Relaxed structures: Pm-3m KMgH3(100) on F-43m InP(100)

2 cells of KMgH3(100) on 2 of InP(100), with [01-1] along [001]; the film is strained by +4.7% and +4.7% in the plane and −2.0% along its normal. The learned potential PET-MAD placed the film on the substrate, for up to three pairs of terminations. DFT then relaxed up to 6 Å on each side of the interface, with the rest of the substrate held and the rest of the film rigid, and the same atoms of each slab alone.

The interface (30 H, 16 In, 10 K, 10 Mg and 16 P atoms), relaxed in r2SCAN+rVV10:
82
Lattice="4.162 4.162 0 -4.162 4.162 0 0 0 57.6" pbc="T T F"
P 0.004 6.188 6.792
In -1.606 6.25 8.614
In 1.603 6.253 8.625
P -2.086 4.17 10.026
P 2.081 4.167 10.023
In -0.003 0.025 11.521
In -0.002 4.137 11.517
P 0 2.081 12.986
P 0 6.243 12.986
In -2.081 2.081 14.457
In 2.081 2.081 14.457
P -2.081 4.162 15.929
P 2.081 4.162 15.929
In 0 0 17.4
In 0 4.162 17.4
P 0 2.081 18.872
P 0 6.243 18.872
In -2.081 2.081 20.343
In 2.081 2.081 20.343
P -2.081 4.162 21.814
P 2.081 4.162 21.814
In 0 0 23.286
In 0 4.162 23.286
P 0 2.081 24.758
P 0 6.243 24.758
In -2.091 2.122 26.233
In -2.07 6.237 26.225
P 2.264 4.185 27.693
P -2.226 4.195 27.766
In 0.052 3.761 28.689
In -0.075 7.841 29.592
P -0.084 2.167 30.603
H -1.508 2.118 30.653
K -1.665 4.885 31.49
Mg 0.329 2.714 33.247
H 0.316 4.883 33.227
H 0.405 0.611 33.348
H 2.444 2.708 33.253
H -1.785 2.826 33.326
Mg 0.351 6.937 33.391
H 0.348 2.763 35.198
K -1.733 4.834 35.244
K 2.408 4.821 35.166
H 0.317 6.886 35.268
H 0.337 0.666 37.17
H -1.744 2.747 37.17
Mg 0.338 2.747 37.17
H 2.418 2.747 37.17
H 0.338 4.828 37.17
Mg 0.338 6.909 37.17
H 0.338 2.747 39.117
K -1.744 4.828 39.117
K 2.418 4.828 39.117
H 0.338 6.909 39.117
H 0.337 0.666 41.063
H -1.744 2.747 41.063
Mg 0.338 2.747 41.063
H 2.418 2.747 41.063
H 0.338 4.828 41.063
Mg 0.338 6.909 41.063
H 0.338 2.747 43.009
K -1.744 4.828 43.009
K 2.418 4.828 43.009
H 0.338 6.909 43.009
H 0.337 0.666 44.956
H -1.744 2.747 44.956
Mg 0.338 2.747 44.956
H 2.418 2.747 44.956
H 0.338 4.828 44.956
Mg 0.338 6.909 44.956
H 0.332 2.748 46.815
K 2.42 4.825 46.907
K -1.746 4.825 46.973
H 0.335 6.909 46.964
Mg 0.338 2.744 48.649
H 0.28 0.762 48.858
H -1.645 2.688 48.863
H 2.312 2.805 48.86
H 0.396 4.728 48.858
Mg 0.339 6.902 48.985
K 2.421 4.824 50.724
H 0.33 6.902 50.832

The strained slab of Pm-3m KMgH3(100) alone (30 H, 10 K and 10 Mg atoms), relaxed in r2SCAN+rVV10:
50
Lattice="4.162 4.162 0 -4.162 4.162 0 0 0 33.6" pbc="T T F"
H 0.341 2.749 7.021
K -1.734 4.832 7.128
Mg 0.346 2.75 8.872
H 0.405 0.576 8.99
H 2.524 2.693 8.988
H -1.833 2.811 8.989
H 0.287 4.929 8.991
Mg 0.346 6.914 9.216
H 0.346 2.753 10.887
K 2.426 4.833 10.887
K -1.735 4.833 10.957
H 0.344 6.916 11.045
H 0.346 0.673 12.907
H -1.735 2.754 12.907
Mg 0.346 2.754 12.907
H 2.427 2.754 12.907
H 0.346 4.835 12.907
Mg 0.346 6.916 12.907
H 0.346 2.754 14.853
K -1.735 4.835 14.853
K 2.427 4.835 14.853
H 0.346 6.916 14.853
H 0.346 0.673 16.8
H -1.735 2.754 16.8
Mg 0.346 2.754 16.8
H 2.427 2.754 16.8
H 0.346 4.835 16.8
Mg 0.346 6.916 16.8
H 0.346 2.754 18.746
K -1.735 4.835 18.746
K 2.427 4.835 18.746
H 0.346 6.916 18.746
H 0.346 0.673 20.692
H -1.735 2.754 20.692
Mg 0.346 2.754 20.692
H 2.427 2.754 20.692
H 0.346 4.835 20.692
Mg 0.346 6.916 20.692
H 0.341 2.755 22.552
K 2.428 4.832 22.643
K -1.737 4.831 22.709
H 0.344 6.916 22.701
Mg 0.347 2.75 24.386
H 0.289 0.769 24.594
H -1.636 2.695 24.6
H 2.321 2.811 24.596
H 0.405 4.735 24.595
Mg 0.347 6.909 24.722
K 2.429 4.831 26.461
H 0.339 6.909 26.568

The interface (30 H, 16 In, 10 K, 10 Mg and 16 P atoms), relaxed in r2SCAN+rVV10:
82
Lattice="4.162 4.162 0 -4.162 4.162 0 0 0 56" pbc="T T F"
In -0.001 0.005 6.526
P 0.001 2.387 6.734
P 0.001 5.946 6.732
In -2.08 6.242 8.287
In 2.078 6.242 8.288
P -2.088 4.161 9.775
P 2.088 4.16 9.775
In 0 0 11.238
In 0 4.162 11.238
P 0 2.081 12.71
P 0 6.243 12.71
In -2.081 2.081 14.181
In 2.081 2.081 14.181
P -2.081 4.162 15.653
P 2.081 4.162 15.653
In 0 0 17.124
In 0 4.162 17.124
P 0 2.081 18.596
P 0 6.243 18.596
In -2.081 2.081 20.067
In 2.081 2.081 20.067
P -2.081 4.162 21.539
P 2.081 4.162 21.539
In 0 0 23.01
In 0 4.162 23.01
P 0.003 2.091 24.483
P 0.02 6.234 24.477
In -2.066 6.229 25.936
In -2.073 2.114 25.97
P 2.419 4.157 27.431
P -2.31 4.184 27.564
In 0.076 4.157 28.079
H 0.217 4.378 30.008
K -1.664 6.472 30
H 0.449 2.236 31.904
H 2.521 4.334 31.902
Mg 0.382 4.38 31.901
H 0.35 6.523 31.918
H -1.74 4.433 31.969
Mg -3.755 4.38 32.061
K -1.684 2.291 33.808
H -3.78 4.383 33.931
H 0.409 4.377 33.853
K -1.685 6.469 33.873
H 0.4 2.299 35.824
Mg -3.763 4.38 35.824
H -1.682 4.38 35.824
Mg 0.4 4.38 35.824
H 2.481 4.38 35.824
H 0.399 6.461 35.824
K -1.681 2.299 37.77
H -3.763 4.38 37.77
H 0.4 4.38 37.77
K -1.681 6.461 37.77
H 0.4 2.299 39.716
Mg -3.763 4.38 39.716
H -1.682 4.38 39.716
Mg 0.4 4.38 39.716
H 2.481 4.38 39.716
H 0.399 6.461 39.716
K -1.681 2.299 41.663
H -3.763 4.38 41.663
H 0.4 4.38 41.663
K -1.681 6.461 41.663
H 0.4 2.299 43.609
Mg -3.763 4.38 43.609
H -1.682 4.38 43.609
Mg 0.4 4.38 43.609
H 2.481 4.38 43.609
H 0.399 6.461 43.609
H 0.395 4.381 45.469
K -1.681 2.296 45.56
H -3.765 4.38 45.618
K -1.684 6.457 45.626
Mg 0.4 4.376 47.302
H 0.343 2.395 47.511
H -1.583 4.321 47.517
H 2.375 4.437 47.513
H 0.458 6.361 47.511
Mg -3.762 4.373 47.638
K -1.679 2.295 49.378
H -3.769 4.373 49.485
